Relaxed structures from a DFT study of Ir on Zr's site at the I2 stacking fault on (0001) in Zr (P63/mmc)

They can include metastable forms and reference structures, such as a clean host or a free molecule. Learned potentials proposed many of the starting structures, and made any amorphous part.

A guest at one site (IrZr119), relaxed in r2SCAN:
120
Lattice="9.7341 -5.62 0 0 11.24 0 -1.6224 -0.9367 25.819" pbc="T T T"
Zr 6.467 -3.763 2.561
Zr 1.604 -0.95 2.573
Zr 4.843 -0.943 2.573
Zr 8.085 -0.95 2.564
Zr -0.02 1.864 2.573
Zr 3.214 1.856 2.573
Zr 6.463 1.86 2.575
Zr 1.605 4.665 2.573
Zr 4.843 4.667 2.575
Zr 8.092 4.672 2.564
Zr -0.025 7.482 2.561
Zr 3.22 7.476 2.564
Zr 4.834 -2.82 5.13
Zr 8.086 -2.82 5.147
Zr 8.083 2.804 5.141
Zr -0.025 5.596 5.13
Zr 6.47 5.598 5.141
Zr 1.601 8.413 5.147
Zr -0.03 -0.017 5.17
Zr 3.214 -0.017 5.156
Zr 6.477 -0.015 5.159
Zr 1.592 2.792 5.156
Zr 4.822 2.784 5.162
Zr 3.226 5.616 5.159
Zr 6.424 -3.753 7.696
Zr 4.829 -0.961 7.734
Zr 8.099 -0.983 7.742
Zr 6.45 1.86 7.747
Zr 1.582 4.663 7.734
Zr 4.836 4.656 7.747
Zr 8.093 4.673 7.705
Zr -0.038 7.44 7.696
Zr 3.198 7.506 7.742
Zr 1.497 -0.981 7.762
Zr -0.101 1.787 7.762
Zr 3.174 1.833 7.765
Ir 0.679 0.392 10.055
Zr 4.936 -2.826 10.32
Zr 8.182 -2.815 10.323
Zr 3.341 0.008 10.297
Zr 6.549 0.008 10.316
Zr 4.912 2.836 10.333
Zr 1.677 2.889 10.297
Zr 8.204 2.925 10.289
Zr 6.635 5.643 10.289
Zr 0.021 5.688 10.32
Zr 3.282 5.668 10.316
Zr 1.653 8.493 10.323
Zr 1.552 0.896 12.752
Zr 8.125 -4.704 12.858
Zr 3.312 -1.889 12.918
Zr 6.539 -1.869 12.881
Zr 4.859 0.93 12.905
Zr 8.122 0.985 12.886
Zr 3.234 3.743 12.905
Zr 6.493 3.749 12.898
Zr 0.02 3.813 12.918
Zr 4.914 6.542 12.886
Zr 1.651 6.597 12.881
Zr -0.011 9.388 12.858
Zr 1.629 -0.925 15.429
Zr 0.013 1.873 15.429
Zr 3.215 1.856 15.438
Zr 6.528 -3.752 15.454
Zr 4.892 -0.941 15.495
Zr 8.12 -0.921 15.482
Zr 6.493 1.888 15.482
Zr 1.631 4.707 15.495
Zr 4.881 4.679 15.482
Zr 8.132 4.695 15.457
Zr 0.014 7.529 15.454
Zr 3.263 7.492 15.482
Zr 1.618 0.934 18.034
Zr 8.116 -4.682 18.054
Zr 3.237 -1.872 18.063
Zr 6.487 -1.878 18.066
Zr 4.859 0.941 18.059
Zr 8.109 0.936 18.058
Zr -0.003 3.739 18.063
Zr 3.244 3.737 18.059
Zr 6.495 3.75 18.07
Zr 1.617 6.557 18.066
Zr 4.865 6.555 18.058
Zr 0.003 9.37 18.054
Zr 6.484 -3.752 20.636
Zr 1.617 -0.936 20.634
Zr 4.861 -0.94 20.642
Zr 8.106 -0.941 20.639
Zr -0.003 1.868 20.634
Zr 3.235 1.868 20.632
Zr 6.481 1.87 20.638
Zr 1.617 4.68 20.642
Zr 4.86 4.678 20.638
Zr 8.107 4.681 20.641
Zr -0.007 7.491 20.636
Zr 3.238 7.491 20.639
Zr 8.1 -4.691 23.221
Zr 3.231 -1.88 23.222
Zr 6.476 -1.882 23.225
Zr 1.61 0.93 23.218
Zr 4.853 0.93 23.222
Zr 8.099 0.928 23.219
Zr -0.013 3.738 23.222
Zr 3.232 3.737 23.222
Zr 6.479 3.741 23.228
Zr 1.608 6.549 23.225
Zr 4.853 6.55 23.219
Zr -0.013 9.36 23.221
Zr 6.475 -3.76 25.803
Zr 1.606 -0.947 25.804
Zr 4.849 -0.944 25.807
Zr 8.098 -0.946 25.802
Zr -0.017 1.864 25.804
Zr 3.228 1.864 25.805
Zr 6.471 1.86 25.801
Zr 1.607 4.672 25.807
Zr 4.846 4.674 25.801
Zr 8.099 4.676 25.81
Zr -0.019 7.487 25.803
Zr 3.23 7.487 25.802

A guest at one site (IrZr119), relaxed in r2SCAN:
120
Lattice="9.7341 -5.62 0 0 11.24 0 -1.6224 -0.9367 25.819" pbc="T T T"
Zr 4.882 -2.796 0.006
Zr 0.021 0.012 0.018
Zr 3.25 0.003 0.023
Zr 1.628 2.813 0.023
Zr 0.02 5.626 0.006
Zr 8.096 -0.946 2.538
Zr 6.519 1.879 2.541
Zr 4.886 4.706 2.541
Zr 3.228 7.484 2.538
Zr 6.521 -3.748 2.583
Zr 1.674 -0.937 2.617
Zr 4.839 -0.893 2.608
Zr 0.026 1.918 2.617
Zr 1.646 4.637 2.608
Zr 8.101 4.677 2.562
Zr 0.014 7.521 2.583
Zr 3.229 1.864 2.661
Zr 4.865 -2.813 5.099
Zr -0.063 -0.036 5.119
Zr 6.539 -0.007 5.108
Zr 4.89 2.824 5.068
Zr -0.004 5.62 5.099
Zr 3.263 5.666 5.108
Zr 8.118 -2.802 5.167
Zr 8.084 2.791 5.161
Zr 6.459 5.606 5.161
Zr 1.632 8.431 5.167
Zr 3.28 0.15 5.416
Zr 1.77 2.765 5.416
Zr 6.374 -3.858 7.727
Zr 4.966 -1.098 7.696
Zr 8.129 -0.986 7.724
Zr 1.438 -0.929 7.689
Zr -0.086 1.71 7.689
Zr 6.127 1.707 7.73
Zr 4.542 4.453 7.73
Zr 7.916 4.571 7.735
Zr 1.532 4.85 7.696
Zr -0.154 7.449 7.727
Zr 3.211 7.533 7.724
Ir 3.273 1.89 7.751
Zr 3.309 0.134 9.962
Zr 1.771 2.798 9.962
Zr 4.912 -2.784 10.348
Zr 8.156 -2.845 10.263
Zr 6.571 -0.051 10.329
Zr -0.069 -0.04 10.29
Zr 8.095 2.769 10.309
Zr 0.045 5.645 10.348
Zr 6.445 5.626 10.309
Zr 3.242 5.716 10.329
Zr 1.614 8.486 10.263
Zr 4.938 2.851 10.401
Zr 1.676 0.968 12.721
Zr 3.257 -1.818 12.797
Zr 4.875 0.9 12.839
Zr 0.054 3.729 12.797
Zr 3.217 3.772 12.839
Zr 8.12 -4.684 12.897
Zr 6.535 -1.894 12.92
Zr 8.116 0.952 12.924
Zr 6.484 3.743 12.918
Zr 1.627 6.607 12.92
Zr 4.882 6.552 12.924
Zr 0.004 9.375 12.897
Zr 1.647 -0.901 15.422
Zr 0.043 1.877 15.422
Zr 3.252 1.877 15.425
Zr 6.513 -3.755 15.502
Zr 4.878 -0.935 15.462
Zr 8.161 -0.948 15.465
Zr 6.483 1.858 15.479
Zr 1.629 4.692 15.462
Zr 4.851 4.686 15.479
Zr 8.126 4.692 15.49
Zr 0.005 7.518 15.502
Zr 3.26 7.542 15.465
Zr 3.248 -1.859 18.05
Zr 1.63 0.941 18.035
Zr 0.014 3.742 18.05
Zr 8.133 -4.67 18.069
Zr 6.498 -1.861 18.064
Zr 4.871 0.945 18.057
Zr 8.122 0.939 18.071
Zr 3.253 3.746 18.057
Zr 6.501 3.753 18.064
Zr 1.637 6.558 18.064
Zr 4.874 6.564 18.071
Zr 0.022 9.378 18.069
Zr 6.501 -3.739 20.647
Zr 1.632 -0.923 20.642
Zr 4.878 -0.934 20.639
Zr 8.121 -0.937 20.641
Zr 0.017 1.875 20.642
Zr 3.246 1.874 20.635
Zr 6.496 1.881 20.642
Zr 1.63 4.692 20.639
Zr 4.877 4.685 20.642
Zr 8.12 4.688 20.642
Zr 0.012 7.5 20.647
Zr 3.25 7.502 20.641
Zr 8.125 -4.685 23.234
Zr 3.243 -1.872 23.232
Zr 6.5 -1.865 23.229
Zr 1.631 0.941 23.241
Zr 4.868 0.945 23.218
Zr 8.121 0.933 23.229
Zr 0.001 3.745 23.232
Zr 3.252 3.743 23.218
Zr 6.509 3.758 23.233
Zr 1.634 6.562 23.229
Zr 4.868 6.567 23.229
Zr 0.005 9.379 23.234
Zr 6.509 -3.758 25.804
Zr 4.861 -0.937 25.792
Zr 3.244 1.873 25.808
Zr 6.499 1.872 25.799
Zr 1.619 4.678 25.792
Zr 4.871 4.692 25.799
Zr 0 7.516 25.804

A guest at one site (IrZr119), relaxed in r2SCAN:
120
Lattice="9.7341 -5.62 0 0 11.24 0 -1.6224 -0.9367 25.819" pbc="T T T"
Zr 8.132 -2.808 0.013
Zr 8.086 2.783 0.007
Zr 6.453 5.611 0.007
Zr 1.634 8.447 0.013
Zr 3.276 0.153 0.258
Zr 1.771 2.761 0.258
Zr 6.389 -3.815 2.561
Zr 4.948 -1.057 2.558
Zr 8.141 -0.969 2.556
Zr 1.454 -0.92 2.556
Zr -0.069 1.719 2.556
Zr 6.19 1.741 2.561
Ir 3.267 1.886 2.551
Zr 4.603 4.49 2.561
Zr 7.977 4.606 2.558
Zr 1.558 4.814 2.558
Zr -0.109 7.441 2.561
Zr 3.231 7.534 2.556
Zr 3.283 0.156 4.832
Zr 1.776 2.765 4.832
Zr 8.135 -2.804 5.088
Zr 6.536 -0.012 5.135
Zr 8.088 2.787 5.092
Zr 6.457 5.611 5.092
Zr 3.258 5.666 5.135
Zr 1.639 8.447 5.088
Zr 4.87 -2.796 5.189
Zr -0.048 -0.028 5.16
Zr 4.897 2.827 5.226
Zr 0.014 5.615 5.189
Zr 3.178 1.835 7.591
Zr 6.557 -3.774 7.693
Zr 1.712 -0.966 7.657
Zr 8.049 -0.966 7.73
Zr 4.833 -0.847 7.661
Zr 6.549 1.848 7.739
Zr 0.019 1.966 7.657
Zr 1.683 4.609 7.661
Zr 4.875 4.747 7.739
Zr 8.057 4.652 7.702
Zr 3.188 7.454 7.73
Zr 0.01 7.565 7.693
Zr 4.876 -2.806 10.234
Zr 0.008 0.005 10.218
Zr 0.008 5.626 10.234
Zr 8.126 -2.821 10.317
Zr 3.25 0.008 10.273
Zr 6.492 -0.007 10.332
Zr 1.632 2.811 10.273
Zr 4.858 2.805 10.271
Zr 8.118 2.811 10.319
Zr 3.24 5.625 10.332
Zr 6.493 5.625 10.319
Zr 1.62 8.448 10.317
Zr 8.14 -4.685 12.888
Zr 3.271 -1.864 12.875
Zr 6.493 -1.881 12.887
Zr 1.625 0.938 12.861
Zr 8.137 0.939 12.888
Zr 4.877 0.951 12.885
Zr 3.262 3.748 12.885
Zr 6.488 3.746 12.893
Zr 0.021 3.765 12.875
Zr 1.617 6.564 12.887
Zr 4.881 6.577 12.888
Zr 0.013 9.392 12.888
Zr 6.507 -3.744 15.485
Zr 1.638 -0.925 15.481
Zr 4.88 -0.936 15.479
Zr 8.124 -0.935 15.48
Zr 0.018 1.881 15.481
Zr 3.247 1.875 15.473
Zr 6.502 1.879 15.486
Zr 1.63 4.694 15.479
Zr 4.878 4.691 15.486
Zr 8.12 4.688 15.484
Zr 0.011 7.507 15.485
Zr 3.253 7.503 15.48
Zr 8.126 -4.687 18.083
Zr 3.244 -1.874 18.082
Zr 6.504 -1.864 18.074
Zr 1.632 0.942 18.089
Zr 4.868 0.945 18.066
Zr 8.124 0.93 18.078
Zr -0.001 3.747 18.082
Zr 3.253 3.743 18.066
Zr 6.511 3.759 18.082
Zr 1.638 6.565 18.074
Zr 4.868 6.57 18.078
Zr 0.004 9.381 18.083
Zr 6.509 -3.754 20.646
Zr 4.864 -0.938 20.634
Zr 6.501 1.874 20.643
Zr 1.619 4.682 20.634
Zr 4.873 4.693 20.643
Zr 0.003 7.514 20.646
Zr 1.628 -0.933 20.684
Zr 8.128 -0.932 20.674
Zr 0.006 1.877 20.684
Zr 3.243 1.873 20.652
Zr 8.131 4.694 20.684
Zr 3.257 7.505 20.674
Zr 6.47 -1.883 23.208
Zr 4.896 0.937 23.203
Zr 6.477 3.74 23.233
Zr 3.26 3.772 23.203
Zr 1.604 6.544 23.208
Zr 8.137 -4.635 23.279
Zr 3.214 -1.826 23.273
Zr 1.603 0.925 23.328
Zr 8.127 0.966 23.251
Zr 0.026 3.697 23.273
Zr 4.9 6.556 23.251
Zr 0.055 9.364 23.279
Zr 3.266 1.886 25.729
Zr 3.246 -3.731 25.768
Zr 4.909 -0.948 25.778
Zr -1.608 4.676 25.768
Zr 1.633 4.725 25.778
Zr 8.06 4.654 25.785

A guest at one site (IrZr119), relaxed in r2SCAN:
120
Lattice="9.7341 -5.62 0 0 11.24 0 -1.6224 -0.9367 25.819" pbc="T T T"
Zr 1.477 -0.889 2.278
Zr -0.032 1.724 2.278
Zr 4.845 -0.938 2.523
Zr 6.525 1.883 2.528
Zr 1.61 4.665 2.523
Zr 4.894 4.709 2.528
Zr 6.444 -3.735 2.574
Zr 8.11 -0.954 2.588
Zr 3.295 1.902 2.568
Zr 8.091 4.671 2.621
Zr -0.013 7.449 2.574
Zr 3.229 7.501 2.588
Zr 0.02 0.012 5.016
Zr 8.142 -2.861 5.076
Zr 4.886 -2.802 5.144
Zr 3.214 -0.05 5.069
Zr 6.454 0 5.101
Zr 1.564 2.809 5.069
Zr 4.874 2.814 5.117
Zr 8.095 2.784 5.148
Zr 0.017 5.632 5.144
Zr 3.227 5.589 5.101
Zr 6.458 5.618 5.148
Zr 1.593 8.482 5.076
Zr 6.489 -3.745 7.723
Zr 8.093 -0.951 7.688
Zr 1.615 -0.942 7.674
Zr 4.844 -0.93 7.711
Zr -0.008 1.87 7.674
Zr 3.222 1.86 7.681
Zr 6.48 1.862 7.713
Zr 1.617 4.66 7.711
Zr 4.853 4.681 7.713
Zr 8.109 4.682 7.71
Zr 0.001 7.492 7.723
Zr 3.223 7.484 7.688
Zr 4.85 -2.818 10.3
Zr 8.107 -2.818 10.29
Zr -0.013 -0.008 10.28
Zr 3.233 -0.003 10.29
Zr 6.483 -0.01 10.295
Zr 1.614 2.801 10.29
Zr 4.849 2.8 10.292
Zr 8.101 2.802 10.307
Zr -0.015 5.61 10.3
Zr 3.233 5.62 10.295
Zr 6.477 5.614 10.307
Zr 1.613 8.43 10.29
Zr 8.113 -4.689 12.9
Zr 3.243 -1.873 12.895
Zr 6.492 -1.876 12.892
Zr 1.621 0.936 12.887
Zr 4.865 0.936 12.893
Zr 8.113 0.934 12.896
Zr 0 3.745 12.895
Zr 3.243 3.745 12.893
Zr 6.488 3.746 12.893
Zr 1.621 6.56 12.892
Zr 4.865 6.559 12.896
Zr -0.004 9.37 12.9
Zr 6.495 -3.742 15.496
Zr 1.616 -0.926 15.493
Zr 4.874 -0.946 15.491
Zr 8.102 -0.942 15.487
Zr 0.006 1.862 15.493
Zr 3.229 1.864 15.489
Zr 6.486 1.878 15.48
Zr 1.618 4.694 15.491
Zr 4.87 4.678 15.48
Zr 8.105 4.68 15.503
Zr 0.007 7.496 15.496
Zr 3.235 7.488 15.487
Zr 8.109 -4.686 18.113
Zr 3.227 -1.864 18.074
Zr 6.476 -1.884 18.101
Zr 1.606 0.927 18.109
Zr 4.862 0.928 18.071
Zr 8.117 0.94 18.062
Zr -0.001 3.727 18.074
Zr 3.235 3.747 18.071
Zr 6.492 3.748 18.081
Zr 1.607 6.551 18.101
Zr 4.873 6.56 18.062
Zr -0.004 9.365 18.113
Zr 8.128 -0.925 20.627
Zr 6.475 1.852 20.624
Zr 4.841 4.682 20.624
Zr 3.263 7.501 20.627
Zr 6.518 -3.792 20.692
Zr 1.597 -0.983 20.699
Zr 4.835 -0.936 20.671
Zr -0.053 1.875 20.699
Zr 3.254 1.879 20.653
Zr 1.607 4.656 20.671
Zr -0.025 7.541 20.692
Zr 8.128 4.693 20.751
Zr 6.489 -1.891 23.193
Zr 4.901 0.946 23.249
Zr 8.099 0.891 23.201
Zr 1.671 0.965 23.21
Zr 6.469 3.735 23.161
Zr 3.27 3.771 23.249
Zr 1.607 6.565 23.193
Zr 4.821 6.569 23.201
Zr 3.224 -1.876 23.255
Zr -0.013 3.73 23.255
Zr 8.078 -4.838 23.496
Zr -0.15 9.415 23.496
Zr 3.216 -3.713 25.797
Zr 6.407 -3.643 25.796
Zr 4.957 -0.87 25.798
Zr 1.683 -0.794 25.795
Zr 0.154 1.855 25.795
Zr 3.38 1.951 25.797
Zr 6.743 2.053 25.798
Zr -1.607 4.642 25.797
Zr 1.725 4.728 25.798
Ir 8.09 4.671 25.802
Zr 5.15 4.813 25.798
Zr 0.049 7.37 25.796
